Relaxed structures: Sr4PtPd5P6

One point defect at a time was put into Sr4PtPd5P6: Pd vacancy (site 3 of 3); P interstitial; Sr interstitial. The perfect cell has 32 atoms. Its lattice was held, and the atoms relaxed.

Sr4PtPd5P6 (Immm), relaxed in r2SCAN:
{"group": "Immm", "cell": {"a": 4.196, "b": 4.229, "c": 34.371}, "sites": [["P", "4i", 0, 0, 0.1456], ["P", "4i", 0, 0, 0.2114], ["P", "4j", 0, 0.5, 0.0402], ["Pd", "2a", 0, 0, 0], ["Pd", "4j", 0, 0.5, 0.1097], ["Pd", "4j", 0, 0.5, 0.2495], ["Pt", "2c", 0, 0, 0.5], ["Sr", "4i", 0, 0, 0.3224], ["Sr", "4j", 0, 0.5, 0.4272]]}

Sr4PtPd5P6 (Immm), relaxed in PBEsol:
{"group": "Immm", "cell": {"a": 4.154, "b": 4.178, "c": 34.125}, "sites": [["P", "4i", 0, 0, 0.1453], ["P", "4i", 0, 0, 0.2116], ["P", "4j", 0, 0.5, 0.0405], ["Pd", "2a", 0, 0, 0], ["Pd", "4j", 0, 0.5, 0.1099], ["Pd", "4j", 0, 0.5, 0.2493], ["Pt", "2c", 0, 0, 0.5], ["Sr", "4i", 0, 0, 0.3225], ["Sr", "4j", 0, 0.5, 0.4272]]}

A neutral Pd vacancy (site 3 of 3) in Sr4PtPd5P6 (Immm), 32-atom cell, relaxed in r2SCAN:
31
Lattice="4.229 4.1964 0 4.229 -4.1964 0 2.1145 2.0982 -17.1857" pbc="T T T"
P 4.229 2.098 -15.815
P 8.458 2.098 -15.795
Sr 6.343 0 -14.666
Sr 6.343 4.196 -14.667
Pd 4.229 2.098 -13.424
Pd 8.458 2.098 -13.395
P 2.153 2.098 -12.164
P 6.305 2.098 -12.164
Sr 4.229 -0.053 -11.007
Sr 8.458 0.053 -11.007
P 2.137 2.099 -9.919
P 6.321 2.098 -9.919
Pd 2.114 0 -8.57
Pd 6.343 0 -8.571
Pd 4.229 2.098 -8.602
P 4.228 0.061 -7.258
P 4.23 4.136 -7.258
Sr 6.268 -2.098 -6.173
Sr 6.419 2.098 -6.173
P 4.229 0.052 -5.014
P 4.229 4.144 -5.014
Pd 2.114 0 -3.793
Pd 6.343 0 -3.797
Sr 4.229 -2.098 -2.519
Sr 4.229 2.098 -2.505
P 2.114 0 -1.385
P 6.343 0 -1.393
Pt 2.116 -2.097 0
Pd 4.231 0 -0.006
Pd 8.456 0 -0.006
Pt 2.113 2.097 0

A neutral Pd vacancy (site 3 of 3) in Sr4PtPd5P6 (Immm), 32-atom cell, relaxed in PBEsol:
31
Lattice="4.1783 4.1545 0 4.1783 -4.1545 0 2.0892 2.0772 -17.0623" pbc="T T T"
P 4.178 2.077 -15.69
P 8.357 2.077 -15.673
Sr 6.268 0 -14.557
Sr 6.267 4.154 -14.559
Pd 4.178 2.077 -13.319
Pd 8.357 2.077 -13.293
P 2.119 2.077 -12.083
P 6.238 2.077 -12.083
Sr 4.178 -0.043 -10.934
Sr 8.357 0.043 -10.934
P 2.09 2.078 -9.829
P 6.266 2.077 -9.829
Pd 4.178 2.077 -8.554
Pd 2.089 0 -8.503
Pd 6.267 0 -8.503
P 4.177 0.046 -7.222
P 4.18 4.109 -7.222
Sr 6.203 -2.077 -6.124
Sr 6.332 2.077 -6.124
P 4.178 0.048 -4.972
P 4.179 4.106 -4.972
Pd 2.089 0 -3.773
Pd 6.267 0 -3.778
Sr 4.178 -2.077 -2.505
Sr 4.178 2.077 -2.488
P 2.089 0 -1.387
P 6.267 0 -1.394
Pt 2.091 -2.076 0
Pd 4.18 0 -0.006
Pd 8.355 0 -0.006
Pt 2.088 2.076 0

A neutral P interstitial in Sr4PtPd5P6 (Immm), 32-atom cell, relaxed in r2SCAN:
33
Lattice="4.229 4.1964 0 4.229 -4.1964 0 2.1145 2.0982 -17.1857" pbc="T T T"
P 8.376 2.002 -15.897
P 4.146 2.068 -15.897
Sr 6.137 -0.063 -15.261
Sr 6.331 4.132 -14.732
Pd 8.496 1.948 -13.458
Pd 4.263 2.121 -13.458
P 7.164 -0.061 -12.806
P 6.338 -2.068 -12.122
P 6.336 1.944 -12.123
Sr 4.322 -0.063 -11.07
Sr 4.554 4.132 -10.694
P 6.496 2.001 -9.819
P 2.267 2.068 -9.82
Pd 4.351 -2.114 -8.513
Pd 6.471 -0.064 -8.509
Pd 4.351 1.987 -8.511
Pd 2.312 -0.064 -8.448
P 4.362 -0.065 -7.199
P 4.345 4.134 -7.231
Sr 2.215 2.036 -6.082
Sr 6.445 2.033 -6.081
P 4.295 -0.072 -4.99
P 4.295 4.14 -5.005
Pd 2.154 -0.064 -3.823
Pd 6.392 -0.064 -3.822
Sr 4.213 2.036 -2.611
Sr 4.225 -2.163 -2.544
P 2.087 -0.061 -1.468
P 6.313 -0.067 -1.467
Pt 6.214 2.035 -0.173
Pd 4.168 0.006 -0.134
Pt 2.102 2.034 -0.107
Pd 4.167 4.063 -0.133

A neutral P interstitial in Sr4PtPd5P6 (Immm), 32-atom cell, relaxed in PBEsol:
33
Lattice="4.1783 4.1545 0 4.1783 -4.1545 0 2.0892 2.0772 -17.0623" pbc="T T T"
P 8.304 1.971 -15.756
P 4.124 2.058 -15.757
Sr 6.098 -0.062 -15.158
Sr 6.294 4.092 -14.616
Pd 8.347 1.851 -13.332
Pd 4.167 2.178 -13.334
P 6.873 -0.061 -12.654
P 2.076 1.939 -12.033
P 6.253 2.092 -12.035
Sr 4.309 -0.063 -11.019
Sr 4.452 4.09 -10.663
P 2.242 2.009 -9.744
P 6.42 2.018 -9.743
Pd 4.315 -2.105 -8.468
Pd 6.382 -0.063 -8.463
Pd 4.315 1.978 -8.465
Pd 2.262 -0.063 -8.414
P 4.308 -0.065 -7.163
P 4.291 4.093 -7.194
Sr 2.192 2.015 -6.041
Sr 6.37 2.013 -6.042
P 4.246 4.101 -4.966
P 4.25 -0.073 -4.949
Pd 2.139 -0.065 -3.798
Pd 6.324 -0.06 -3.797
Sr 4.178 2.016 -2.6
Sr 4.19 -2.141 -2.526
P 2.079 -0.061 -1.46
P 6.256 -0.065 -1.46
Pt 6.156 2.014 -0.161
Pd 4.141 0.01 -0.131
Pt 2.103 2.014 -0.11
Pd 4.141 4.018 -0.129

A neutral Sr interstitial in Sr4PtPd5P6 (Immm), 32-atom cell, relaxed in r2SCAN:
33
Lattice="4.229 4.1964 0 4.229 -4.1964 0 2.1145 2.0982 -17.1857" pbc="T T T"
Pd 6.136 -1.706 -16.985
Pd 6.132 1.706 -16.98
P 8.28 1.928 -15.74
P 4.048 2.27 -15.742
Pt 4.424 0 -15.404
Sr 6.038 4.197 -14.392
Sr 6.772 -0.001 -14.164
Pd 4.275 1.951 -13.314
Pd 8.51 2.245 -13.311
P 2.15 2.061 -12.095
P 6.376 2.134 -12.104
Sr 4.273 0 -11.035
Sr 4.276 4.194 -11.024
P 2.155 2.091 -9.9
P 6.381 2.105 -9.913
Pd 4.262 -2.095 -8.664
Pd 4.276 2.093 -8.653
Pd 2.16 -0.008 -8.625
Pd 6.397 0.008 -8.632
P 4.28 -0.018 -7.382
P 4.279 4.214 -7.386
Sr 2.151 2.099 -6.259
Sr 6.386 2.097 -6.26
P 4.273 -0.087 -5.184
P 8.502 0.088 -5.187
Pd 2.135 -0.032 -3.952
Pd 6.364 0.033 -3.953
Sr 4.142 2.099 -3.274
Sr 4.337 -2.097 -2.637
P 6.718 -0.219 -1.621
P 2.486 0.221 -1.618
Sr 5.243 2.097 -0.613
Pt 6.313 -2.095 -0.155

A neutral Sr interstitial in Sr4PtPd5P6 (Immm), 32-atom cell, relaxed in PBEsol:
33
Lattice="4.1783 4.1545 0 4.1783 -4.1545 0 2.0892 2.0772 -17.0623" pbc="T T T"
Pd 6.059 -1.678 -16.885
Pd 6.056 1.678 -16.881
P 3.993 2.242 -15.651
P 8.173 1.914 -15.649
Pt 4.403 0 -15.269
Sr 5.962 4.155 -14.307
Sr 6.735 -0.001 -14.055
Pd 4.232 1.906 -13.229
Pd 8.415 2.248 -13.227
P 2.131 2.033 -12.026
P 6.305 2.12 -12.034
Sr 4.226 0 -10.955
Sr 4.227 4.153 -10.957
P 2.13 2.07 -9.829
P 6.305 2.084 -9.84
Pd 4.214 -2.076 -8.605
Pd 2.128 -0.006 -8.556
Pd 6.319 0.006 -8.564
Pd 4.222 2.075 -8.591
P 4.223 -0.018 -7.33
P 4.222 4.172 -7.329
Sr 2.124 2.078 -6.199
Sr 6.302 2.076 -6.207
P 4.214 -0.093 -5.129
P 8.393 0.094 -5.127
Pd 2.107 -0.042 -3.915
Pd 6.284 0.043 -3.916
Sr 4.081 2.077 -3.232
Sr 4.278 -2.076 -2.618
P 6.618 -0.21 -1.604
P 2.436 0.211 -1.601
Sr 5.19 2.076 -0.601
Pt 6.251 -2.074 -0.143
